Relaxed surfaces of PmCd2F7 (P-1)

Miller indices refer to the conventional cell with roughly a = 6.8 Å, b = 6.8 Å, c = 19.4 Å, alpha = 86.7°, beta = 96.7°, gamma = 120.0°. A slab's termination, or an adsorbate's site, needn't be the most stable one. Unless it was free, the lattice is the bulk crystal's, which may come from another functional.

A (001) slab (12 Cd, 42 F and 6 Pm atoms), relaxed in r2SCAN+rVV10:
60
Lattice="6.7936 0 0 -3.3969 5.8835 0 0 0 33.5798" pbc="T T F"
F 0.842 2.507 7.814
F -1.641 3.9 7.814
F 0.804 5.356 7.814
F -3.396 5.883 8.515
F 3.398 1.96 8.65
Pm -1.054 2.063 9.068
Pm 2.137 3.937 9.067
Pm -1.081 5.764 9.068
F 0.001 3.921 9.967
F 4.703 0.175 10.136
F 1.199 1.722 10.136
F 4.291 3.982 10.135
F -1.12 2.048 11.523
F 2.184 3.889 11.521
F -1.064 5.829 11.521
Cd 1.121 1.979 12.336
Cd -2.245 3.923 12.335
Cd 1.122 5.865 12.336
F 3.394 1.963 13.026
F 3.396 5.881 12.992
F 0.003 3.924 13.111
F 4.551 0.026 14.593
F 1.133 1.928 14.593
F 4.507 3.93 14.593
Cd 0.001 0.002 15.287
Cd 3.398 1.958 15.294
Cd -0.005 3.922 15.332
F -1.13 1.977 16.031
F 2.249 3.917 15.993
F -1.12 5.874 16.022
F 3.394 5.868 17.549
F 3.384 1.971 17.558
F 0.015 3.929 17.587
Cd 2.269 3.924 18.248
Cd 2.263 0.004 18.285
Cd 5.66 1.959 18.293
F 4.528 0.034 18.987
F 1.11 1.935 18.987
F -2.243 3.915 18.987
F 2.261 3.922 20.469
F -1.132 1.964 20.588
F -1.13 5.883 20.554
Cd 1.142 1.98 21.244
Cd 4.508 3.923 21.244
Cd 1.143 5.866 21.244
F 3.327 2.017 22.058
F 0.08 3.956 22.059
F 3.384 5.798 22.056
F 4.462 0.239 23.444
F 0.958 1.786 23.444
F -2.027 3.863 23.445
F 2.263 3.924 23.613
Pm 3.345 2.081 24.512
Pm 0.127 3.908 24.513
Pm 3.317 5.783 24.512
F 2.263 0.002 24.93
F 5.66 1.963 25.065
F 1.459 2.489 25.766
F 3.905 3.945 25.766
F 1.422 5.338 25.765

A (001) slab (12 Cd, 42 F and 6 Pm atoms), relaxed in r2SCAN+rVV10:
60
Lattice="6.7936 0 0 -3.3969 5.8835 0 0 0 33.0471" pbc="T T F"
F 3.377 1.976 7.743
F 0.022 3.934 7.743
F 3.395 5.86 7.743
Cd 2.265 3.924 8.418
Cd 2.264 0.001 8.465
Cd -1.132 1.962 8.479
F 4.525 0.037 9.167
F 1.103 1.94 9.168
F -2.232 3.908 9.167
F 2.263 0.001 10.732
F 2.264 3.923 10.654
F 5.66 1.961 10.774
Cd 1.138 1.979 11.429
Cd 4.509 3.92 11.428
Cd 1.143 5.869 11.428
F 3.331 2.004 12.229
F 0.068 3.958 12.229
F 3.391 5.807 12.23
F 4.491 0.206 13.643
F 0.973 1.827 13.643
F -2.068 3.853 13.642
F 2.264 3.923 13.936
Pm 3.346 2.025 14.7
Pm 0.079 3.935 14.701
Pm 3.367 5.809 14.7
F 2.264 0.001 14.893
F -1.133 1.962 15.127
F 1.308 2.518 16.028
F 3.959 3.798 16.028
F 1.525 5.453 16.028
F 0.569 0.126 17.019
F 3.22 1.406 17.019
F -0.394 4.354 17.019
F -1.133 1.962 17.92
F 2.264 3.923 18.154
Pm 1.182 1.899 18.347
Pm -2.236 3.998 18.347
Pm 1.052 5.872 18.347
F 2.264 0.001 19.112
F 6.596 0.071 19.405
F 3.555 2.097 19.405
F 0.037 3.718 19.405
F 1.197 1.92 20.818
F -2.26 4 20.817
F 1.063 5.849 20.818
Cd 0.019 0.004 21.619
Cd 3.39 1.944 21.619
Cd -0.012 3.938 21.619
F -1.132 1.963 22.273
F 2.265 3.923 22.315
F 2.264 0 22.393
F 6.76 0.015 23.88
F 3.425 1.983 23.879
F 0.003 3.886 23.88
Cd 2.263 0 24.629
Cd -1.133 1.962 24.568
Cd 2.264 3.922 24.582
F 1.151 1.948 25.304
F -2.264 3.947 25.304
F 1.109 5.873 25.304

A (010) slab (24 Cd, 84 F and 12 Pm atoms), relaxed in r2SCAN+rVV10:
120
Lattice="6.7938 0 0 2.2654 19.0909 0 0 0 26.1473" pbc="T T F"
F 4.999 18.81 7.186
F 0.439 2.29 7.78
F 6.382 14.921 7.76
F 4.65 2.94 8.06
F 8.728 17.232 8.088
Pm 6.498 17.253 8.143
F 4.892 0.4 8.204
Pm 2.58 1.794 8.179
F 2.552 4.273 8.223
F 6.841 5.891 8.225
F 4.66 7.329 8.285
F 2.226 8.843 8.286
F 6.863 10.311 8.294
F 4.394 11.801 8.303
F 2.23 13.283 8.335
F 4.349 16.262 8.304
Cd 4.682 5.118 8.428
Cd 4.437 14.028 8.413
Cd 6.854 8.086 8.484
Cd 2.241 11.055 8.503
F 1.12 0.375 9.364
Pm 5.975 1.762 9.709
Cd 1.256 5.013 10.021
F 7.462 16.149 10.028
F 1.429 2.757 10.117
F 5.897 4.145 10.081
Cd 3.436 8.043 10.127
Cd 5.648 11.074 10.136
Pm 3.176 17.27 10.067
F 5.504 17.782 10.098
F 3.602 1.477 10.162
F 3.493 5.753 10.246
F 1.237 7.28 10.245
F 5.701 13.383 10.176
Cd 7.932 14.018 10.239
F 3.309 14.844 10.238
F 5.677 8.804 10.262
F 3.417 10.302 10.296
F 7.883 11.775 10.307
F 8.054 18.602 10.595
F 6.818 1.688 11.945
F 3.871 18.618 11.917
F 4.605 2.852 11.955
F 6.798 5.763 12.032
F 2.198 16.51 12.025
F 2.245 4.226 12.087
Cd 4.571 5.03 12.128
F 4.546 7.316 12.087
F 2.248 8.759 12.123
F 6.797 10.311 12.124
F 4.564 11.814 12.082
F 4.686 16.262 12.061
Pm 2.331 1.808 12.196
Cd 6.804 8.03 12.16
Cd 2.254 11.035 12.193
F 2.297 13.302 12.155
Cd 4.527 14.052 12.193
F 6.794 14.791 12.16
Pm 6.814 17.295 12.172
F 4.087 0.442 12.611
F 8.369 18.649 13.536
Pm 5.642 1.796 13.976
F 5.662 4.3 13.987
Cd 1.135 5.039 13.954
F 3.365 5.789 13.992
Cd 3.408 8.055 13.954
F 5.659 8.78 14.024
F 3.414 10.332 14.024
Cd 5.652 11.061 13.987
Cd 7.885 14.061 14.019
Pm 3.331 17.283 13.951
F 3.464 2.581 14.123
F 0.976 2.829 14.086
F 1.098 7.277 14.065
F 7.91 11.775 14.06
F 5.658 13.328 14.116
F 3.417 14.865 14.06
F 1.791 0.473 14.231
F 7.851 16.239 14.193
F 5.638 17.403 14.202
F 4.403 0.488 15.552
F 4.574 7.315 15.84
F 2.353 4.246 15.91
Cd 4.524 5.073 15.908
F 2.246 8.789 15.851
F 6.779 10.287 15.885
F 4.426 11.811 15.902
F 2.17 13.338 15.901
F 0.159 1.309 16.05
F 6.755 5.708 15.971
Cd 6.808 8.017 16.011
Cd 2.227 11.048 16.02
F 4.233 16.334 16.03
F 8.854 17.614 15.985
Pm 2.486 1.821 16.08
F 4.994 2.942 16.12
Cd 4.407 14.078 16.126
F 6.559 14.946 16.066
Pm 6.481 17.328 16.438
F 4.542 18.716 16.783
Cd 3.422 8.036 17.644
Cd 1.225 5.063 17.734
Cd 5.602 11.005 17.664
Cd 7.774 13.973 17.72
F 1.314 2.829 17.843
F 3.432 5.808 17.812
F 1.268 7.29 17.844
F 5.593 8.78 17.853
F 3.436 10.248 17.861
F 7.796 11.762 17.862
F 5.615 13.2 17.923
F 3.11 14.818 17.924
F 7.564 18.691 17.944
Pm 5.958 1.838 18.004
Pm 3.082 17.297 17.969
F 3.728 1.859 18.059
F 7.806 16.151 18.087
F 6.074 4.17 18.387
F 5.223 16.801 18.367
F 0.663 0.281 18.961
